Relaxed surfaces of SnPbTh2Pt2 (P-4m2)

Miller indices refer to the conventional cell with roughly a = 4.8 Å, c = 6.8 Å. A slab's termination, or an adsorbate's site, needn't be the most stable one. Unless it was free, the lattice is the bulk crystal's, which may come from another functional.

A (001) slab (4 Pb, 8 Pt, 4 Sn and 8 Th atoms), relaxed in r2SCAN+rVV10 with the first 10 atoms held:
24
Lattice="6.8011 0 0 0 6.8011 0 0 0 29.2235" pbc="T T F"
Th 0 0 12.858
Pb 3.401 0 12.858
Pb 0 3.401 12.858
Th 3.401 3.401 12.858
Pt 5.101 1.7 14.612
Pt 1.7 5.101 14.612
Sn 0 0 16.259
Th 3.401 0 16.259
Th 0 3.401 16.259
Sn 3.401 3.401 16.259
Pt 5.101 1.7 8.444
Sn 3.342 3.459 9.449
Sn 0.058 6.743 9.449
Th 0.075 3.476 9.476
Th 3.325 6.726 9.476
Pt 1.7 1.7 11.131
Pt 5.101 5.101 11.131
Pt 1.7 1.7 17.884
Pt 5.101 5.101 17.884
Th 6.784 0.017 19.581
Th 3.418 3.383 19.581
Pb 3.526 0.125 19.771
Pb 6.676 3.275 19.771
Pt 1.7 5.101 20.77

A (110) slab (5 Pb, 10 Pt, 5 Sn and 10 Th atoms), relaxed in r2SCAN+rVV10:
30
Lattice="6.8011 0 0 0 6.8018 0 0 0 32.6226" pbc="T T F"
Pt 5.029 5.149 8.461
Pb 0.099 3.311 9.373
Th 0.054 0.042 9.547
Sn 3.31 0.1 9.514
Th 3.361 3.35 9.576
Pt 5.142 1.655 11.24
Pt 1.672 5.149 11.24
Sn 0.008 0.003 12.914
Th 0.003 3.404 12.902
Pb 3.404 3.398 12.919
Th 3.409 6.798 12.911
Pt 1.708 1.645 14.6
Pt 5.105 5.157 14.61
Th 0.006 0 16.311
Sn 3.405 0 16.311
Pb 0.007 3.401 16.311
Th 3.407 3.401 16.311
Pt 5.105 1.645 18.013
Pt 1.708 5.157 18.023
Th 3.409 0.004 19.712
Th 0.003 3.398 19.721
Pb 3.404 3.404 19.703
Sn 0.008 6.799 19.709
Pt 1.672 1.653 21.382
Pt 5.142 5.147 21.383
Th 3.361 3.452 23.047
Sn 3.31 6.702 23.109
Th 0.054 6.759 23.076
Pb 0.099 3.49 23.25
Pt 5.029 1.652 24.162

A (001) slab (2 Pb, 4 Pt, 2 Sn and 4 Th atoms), relaxed in r2SCAN+rVV10 with the first 6 atoms held:
12
Lattice="4.8091 0 0 0 4.8091 0 0 0 27.4703" pbc="T T F"
Sn 0 0 11.211
Th 2.405 2.405 11.211
Pt 0 2.405 12.858
Th 0 0 14.612
Pb 2.405 2.405 14.612
Pt 2.405 0 16.365
Pb 2.405 2.405 7.707
Th 0 0 7.909
Pt 2.405 0 9.584
Th 2.405 2.405 18.012
Sn 0 0 18.054
Pt 0 2.405 19.243

A (112) slab (5 Pb, 10 Pt, 5 Sn and 10 Th atoms), relaxed in r2SCAN+rVV10:
30
Lattice="6.8011 0 0 0 9.6187 0 0 0 25.3134" pbc="T T F"
Pb 3.463 2.406 7.593
Sn 3.384 7.213 7.741
Th 0.013 2.408 7.9
Th 6.771 7.214 7.864
Pt 1.582 4.849 8.115
Pt 1.661 9.58 8.08
Th 3.385 0.014 10.218
Pt 5.164 2.452 10.234
Th 3.385 4.796 10.202
Pt 5.18 7.166 10.187
Sn 6.751 4.815 10.304
Pb 6.748 9.615 10.31
Pt 1.72 4.769 12.612
Pt 1.72 0.041 12.702
Th 0.042 2.405 12.657
Sn 3.456 2.405 12.657
Th 0.05 7.215 12.657
Pb 3.459 7.215 12.657
Pb 6.748 4.815 15.003
Sn 6.751 9.615 15.009
Th 3.385 0.015 15.112
Pt 5.164 2.359 15.079
Th 3.385 4.797 15.095
Pt 5.18 7.263 15.126
Pt 1.661 4.85 17.234
Pt 1.582 9.581 17.199
Th 0.013 2.403 17.413
Th 6.771 7.216 17.449
Sn 3.384 7.216 17.572
Pb 3.463 2.405 17.721

A (100) slab (3 Pb, 6 Pt, 3 Sn and 6 Th atoms), relaxed in r2SCAN+rVV10 with the first 6 atoms held:
18
Lattice="4.8091 0 0 0 6.8018 0 0 0 27.6427" pbc="T T F"
Sn 0 0 12.619
Pt 2.405 1.648 12.619
Th 0 3.401 12.619
Th 2.405 0 15.024
Pb 2.405 3.401 15.024
Pt 0 5.154 15.024
Sn 0 0.057 7.679
Th 0 3.484 7.851
Pt 2.405 1.812 8.019
Th 2.405 0.078 10.153
Pt 0 5.142 10.201
Pb 2.405 3.504 10.273
Sn 0 0.09 17.371
Pt 2.405 1.629 17.478
Th 0 3.45 17.474
Pt 0 5.25 19.55
Th 2.405 0.041 19.788
Pb 2.405 3.391 20.078

A (110) slab (7 Pb, 14 Pt, 7 Sn and 14 Th atoms), relaxed in r2SCAN+rVV10 with the first 8 atoms held:
42
Lattice="6.8011 0 0 0 6.8018 0 0 0 39.4237" pbc="T T F"
Pt 5.101 1.648 18.012
Pt 1.7 5.154 18.012
Sn 0 0 19.712
Th 3.401 0 19.712
Th 0 3.401 19.712
Pb 3.401 3.401 19.712
Pt 1.7 1.648 21.412
Pt 5.101 5.154 21.412
Pt 5.025 5.147 8.455
Pb 0.094 3.313 9.374
Th 0.048 0.043 9.545
Sn 3.308 0.098 9.513
Th 3.357 3.352 9.578
Pt 5.137 1.655 11.239
Pt 1.665 5.151 11.24
Sn 0.002 0.004 12.913
Pb 3.397 3.399 12.918
Th 6.797 3.405 12.9
Th 3.404 6.799 12.91
Pt 1.701 1.646 14.6
Pt 5.098 5.157 14.611
Th 0 0 16.309
Sn 3.4 0.001 16.311
Pb 0 3.401 16.307
Th 3.4 3.401 16.312
Th 0 0 23.114
Pb 0 3.401 23.117
Th 3.4 3.401 23.112
Sn 3.4 6.801 23.112
Pt 5.098 1.644 24.813
Pt 1.701 5.156 24.824
Th 3.404 0.003 26.513
Pb 3.397 3.403 26.505
Th 6.797 3.397 26.523
Sn 0.002 6.798 26.51
Pt 1.665 1.651 28.184
Pt 5.137 5.147 28.185
Th 3.357 3.45 29.846
Sn 3.308 6.703 29.911
Th 0.048 6.759 29.878
Pb 0.094 3.488 30.05
Pt 5.025 1.654 30.969
